Relaxed surfaces of As2Se3 (R-3m)

Miller indices refer to the conventional cell with roughly a = 3.8 Å, c = 28.2 Å. A slab's termination, or an adsorbate's site, needn't be the most stable one. Unless it was free, the lattice is the bulk crystal's, which may come from another functional.

A (12-35) slab (18 As and 27 Se atoms), relaxed in r2SCAN+D4 with the first 15 atoms held:
45
Lattice="9.9772 0 0 -0.7127 9.6442 0 0 0 23.7891" pbc="T T F"
Se 0.713 1.462 10.568
As 6.414 6.003 10.717
Se 4.276 7.801 10.689
As 2.138 9.599 10.66
Se 8.552 4.496 10.809
Se 7.127 1.198 11.774
As 2.851 5.739 11.923
Se 0.713 7.538 11.895
As 8.552 9.336 11.866
Se 4.989 4.233 12.015
Se 3.563 0.935 12.98
As 9.265 5.476 13.129
Se 7.127 7.274 13.1
As 4.989 9.073 13.072
Se 1.425 3.97 13.221
Se 5.075 8.716 7.028
Se 1.399 2.439 7.077
As 3.373 1.007 7.236
Se 9.469 5.231 7.32
As 7.472 6.615 7.317
Se 1.582 8.619 8.005
As -0.032 0.889 8.246
Se 7.837 2.078 8.151
As 3.749 7.205 8.265
Se 5.861 5.151 8.433
As 6.55 0.258 9.19
Se 7.924 7.98 9.276
Se 4.312 1.761 9.387
As 0.135 5.997 9.547
Se 2.178 4.669 9.812
Se -0.04 0.763 13.977
As 1.291 9.079 14.242
Se 7.803 3.67 14.402
Se 3.479 7.095 14.513
As 5.565 5.173 14.599
Se 6.254 0.28 15.356
As 2.17 4.542 15.543
As 7.653 7.87 15.525
Se 4.279 3.353 15.638
Se -0.156 6.456 15.784
Se 2.646 0.2 16.469
As 3.93 8.46 16.473
As 8.742 4.424 16.553
Se 0.739 2.992 16.712
Se 6.327 6.36 16.761

A (0001) slab (4 As and 6 Se atoms), relaxed in r2SCAN+D4:
10
Lattice="3.771 0 0 -1.8855 3.2658 0 0 0 29.728" pbc="T T F"
Se 0 0 6.942
As 1.886 1.089 8.392
Se 0 2.177 10.144
As 0 0 11.887
Se 1.886 1.089 13.345
Se 0 2.177 16.383
As 0 0 17.841
Se 1.886 1.089 19.584
As 0 2.177 21.336
Se 0 0 22.786

A (1 1 -2 12) slab (16 As and 24 Se atoms), relaxed in r2SCAN+D4 with the first 16 atoms held:
40
Lattice="6.5316 0 0 2.1772 12.069 0 0 0 25.2631" pbc="T T F"
Se 5.443 6.178 10.424
As 4.354 3.632 10.801
Se 4.354 9.856 10.953
Se 3.266 1.32 11.366
As 3.266 7.545 11.518
Se 2.177 4.999 11.896
As 1.089 2.454 12.273
Se 7.62 8.678 12.425
Se 6.532 0.142 12.838
As 6.532 6.366 12.99
Se 5.443 3.821 13.368
As 4.354 1.276 13.745
Se 4.354 7.5 13.897
Se 5.443 11.033 14.31
As 3.266 5.188 14.462
Se 2.177 2.643 14.84
Se 6.598 4.814 7.08
Se 5.61 9.016 7.402
As 6.47 11.254 7.512
As 4.675 5.856 8.054
Se 2.213 0.193 8.166
Se 3.347 3.771 8.359
As 3.523 10.009 8.666
Se 2.175 7.419 8.953
As 1.22 4.965 9.246
Se 7.63 11.072 9.691
Se 6.576 2.491 9.998
As 6.75 8.721 9.996
As 0.87 0.099 15.267
Se 7.576 6.329 15.265
Se 2.167 9.817 15.572
As 6.4 3.856 16.017
Se 5.445 1.401 16.31
As 6.274 10.88 16.597
Se 4.273 5.049 16.904
Se 5.407 8.627 17.097
As 2.946 2.964 17.209
As 3.327 9.636 17.752
Se 4.187 11.873 17.861
Se 1.022 4.007 18.183

A (10-17) slab (12 As and 18 Se atoms), relaxed in r2SCAN+D4 with the first 12 atoms held:
30
Lattice="3.771 0 0 -1.8855 12.118 0 0 0 28.9318" pbc="T T F"
Se 0 0.728 11.825
Se 1.886 9.132 12.029
As 0 3.226 12.604
Se 0 5.957 13.196
As 0 8.688 13.788
Se 1.886 2.782 14.364
Se 0 11.186 14.568
As 1.886 5.28 15.144
Se 1.886 8.011 15.736
As 1.886 10.741 16.327
Se 0 4.836 16.903
Se 0 1.121 17.107
Se 1.883 5.512 6.886
As 1.882 11.404 7.835
Se 0 1.611 8.075
As -0.003 4.97 8.402
Se -0.004 10.775 9.376
Se -0.002 7.198 9.514
As 1.884 1.364 10.097
Se 1.884 3.822 10.669
As 1.882 6.701 11.28
As 0.003 7.267 17.652
Se 0.002 10.146 18.262
As 1.887 0.486 18.834
Se 1.888 6.77 19.418
Se 1.89 3.193 19.556
As 1.889 8.998 20.53
Se 0 0.239 20.857
As 0.004 2.563 21.097
Se 0.003 8.455 22.045

A (12-32) slab (18 As and 27 Se atoms), relaxed in r2SCAN+D4 with the first 17 atoms held:
45
Lattice="9.9772 0 0 -4.276 9.4581 0 0 0 24.8197" pbc="T T F"
Se 5.701 5.766 10.492
Se 7.839 2.725 10.639
As 0 1.243 10.923
Se -2.138 8.921 11.18
As 0 7.141 11.438
Se 2.138 5.659 11.721
Se 4.276 2.618 11.869
As 6.414 1.136 12.152
Se 4.276 8.814 12.41
As 6.414 7.034 12.667
Se -1.425 5.551 12.951
Se 0.713 2.511 13.098
As 2.851 1.028 13.382
Se 0.713 8.706 13.64
As 2.851 6.926 13.897
Se 4.989 5.444 14.181
Se 7.127 2.403 14.328
Se 8.478 3.282 7.055
As 0.496 1.911 7.415
Se -1.36 9.437 7.419
As 1.004 7.389 7.986
Se 3.002 6.026 8.125
Se 4.972 3.058 8.163
As 7.071 1.877 8.409
Se 5.13 9.428 8.415
As -2.668 8.061 8.838
Se -0.568 6.04 9.288
As 3.68 1.386 9.438
Se 1.409 2.902 9.479
Se 1.465 8.995 9.774
As 3.665 7.02 10.246
As 9.163 1.149 14.574
Se -2.891 8.633 15.046
Se 1.442 5.267 15.341
As -0.829 6.783 15.382
Se 3.418 2.129 15.532
As 5.519 0.108 15.981
As 5.757 6.292 16.411
Se 3.422 8.199 16.404
Se -0.152 2.144 16.695
Se -2.121 5.112 16.656
As 1.846 0.781 16.834
As 2.355 6.258 17.405
Se -0.066 8.191 17.4
Se 4.35 4.887 17.764

A (0 1 -1 11) slab (12 As and 18 Se atoms), relaxed in r2SCAN+D4 with the first 12 atoms held:
30
Lattice="3.771 0 0 1.8855 15.2371 0 0 0 26.339" pbc="T T F"
Se 1.886 13.95 10.989
Se 1.886 8.663 11.311
As 1.886 0.466 11.457
Se 3.771 2.404 12.16
As 1.886 4.343 12.863
Se 3.771 11.383 13.008
Se 3.771 6.096 13.331
As 1.886 13.137 13.476
Se 3.771 15.075 14.179
As 3.771 1.776 14.882
Se 1.886 8.817 15.028
Se 1.886 3.529 15.35
Se 3.771 3.768 6.978
As 1.886 5.69 7.664
Se 3.771 7.504 8.093
Se 1.886 1.097 8.865
As 1.886 9.759 9.09
As 3.771 2.828 9.172
Se 3.771 11.328 9.434
Se 1.886 4.954 9.991
As 3.771 6.923 10.678
As 3.771 10.556 15.661
Se 1.886 12.526 16.348
Se 3.771 6.151 16.905
As 1.886 7.72 17.249
As 3.771 14.651 17.167
Se 3.771 1.145 17.474
Se 3.771 9.975 18.246
As 1.886 11.79 18.675
Se 3.771 13.712 19.361

A (11-29) slab (28 As and 42 Se atoms), relaxed in r2SCAN+D4 with the first 24 atoms held:
70
Lattice="11.0435 0 0 1.2877 12.9996 0 0 0 25.28" pbc="T T F"
As 6.76 1.518 10.93
As 7.403 8.018 10.93
As 10.821 2.21 11.116
As 11.464 8.71 11.116
Se 4.662 2.82 11.8
Se 8.468 3.537 11.832
Se 5.306 9.32 11.8
Se 9.112 10.037 11.832
Se 1.23 4.254 11.864
Se 1.874 10.754 11.864
As 6.116 4.864 12.547
As 6.76 11.364 12.547
As 10.177 5.556 12.733
As 10.821 12.055 12.733
Se 7.18 0.383 13.448
Se 4.019 6.166 13.416
Se 7.824 6.882 13.448
Se 4.662 12.665 13.416
Se 10.986 1.1 13.48
Se 11.63 7.599 13.48
As 4.828 1.71 14.164
As 5.472 8.209 14.164
As 8.889 2.401 14.35
As 9.533 8.901 14.35
Se 1.336 12.868 6.936
Se 8.574 12.087 6.96
Se 7.275 5.753 7.066
As 8.992 0.775 7.603
As 8.791 7.534 7.725
As 1.787 2.139 8.109
As 2.551 8.578 8.253
Se 11.452 9.648 8.443
Se 10.762 3.312 8.486
Se 7.014 9.079 8.537
Se 6.332 2.559 8.594
Se 3.827 10.578 8.605
Se 3.162 4.148 8.726
As 7.544 4.532 9.136
As 8.518 11.162 9.166
As 1.747 11.772 9.211
As 1.212 5.21 9.519
Se 9.555 6.741 9.851
Se 9.063 0.156 10.005
Se 6.577 12.387 10.194
Se 1.895 0.955 10.251
Se 5.782 5.919 10.35
Se 2.597 7.491 10.479
Se 2.652 2.928 14.801
Se 10.511 4.5 14.93
Se 3.353 9.465 15.029
Se 11.003 11.032 15.086
Se 7.229 10.264 15.275
Se 6.737 3.678 15.429
As 4.037 5.209 15.761
As 8.748 5.888 16.144
As 4.789 11.647 16.07
As 9.062 12.257 16.114
Se 2.087 6.272 16.554
Se 9.278 1.34 16.743
Se 9.96 7.86 16.686
Se 2.709 12.841 16.675
Se 4.841 0.771 16.837
Se 5.53 7.108 16.794
As 2.698 1.841 17.027
As 3.462 8.281 17.171
As 7.501 2.886 17.555
As 7.3 9.644 17.677
Se 9.017 4.666 18.214
Se 5.201 10.551 18.344
Se 9.006 11.332 18.32

A (01-15) slab (12 As and 18 Se atoms), relaxed in r2SCAN+D4 with the first 10 atoms held:
30
Lattice="3.771 0 0 1.8855 10.8814 0 0 0 28.6056" pbc="T T F"
Se 1.886 4.942 12.606
As 3.771 3.14 12.822
Se 1.886 1.08 12.889
As 1.886 9.9 12.956
Se 3.771 8.099 13.172
Se 3.771 3.309 15.434
As 1.886 1.507 15.65
Se 1.886 10.327 15.717
As 3.771 8.267 15.783
Se 1.886 6.465 16
Se 1.886 8.335 6.982
Se 1.887 4.261 7.201
As 3.771 6.742 7.186
As 3.771 2.356 7.476
Se 1.886 0.391 7.586
Se 3.773 6.52 9.65
As 1.886 4.693 9.722
Se 3.771 2.592 9.896
As 1.886 0.39 10.024
Se 1.884 9.537 10.358
Se 1.887 1.87 18.247
As 3.771 0.136 18.582
Se 3.771 8.816 18.71
As 1.885 6.714 18.884
Se 3.769 4.887 18.956
Se 3.771 0.135 21.02
As 3.771 9.051 21.13
As 3.771 4.665 21.42
Se 1.884 7.147 21.405
Se 1.885 3.072 21.624
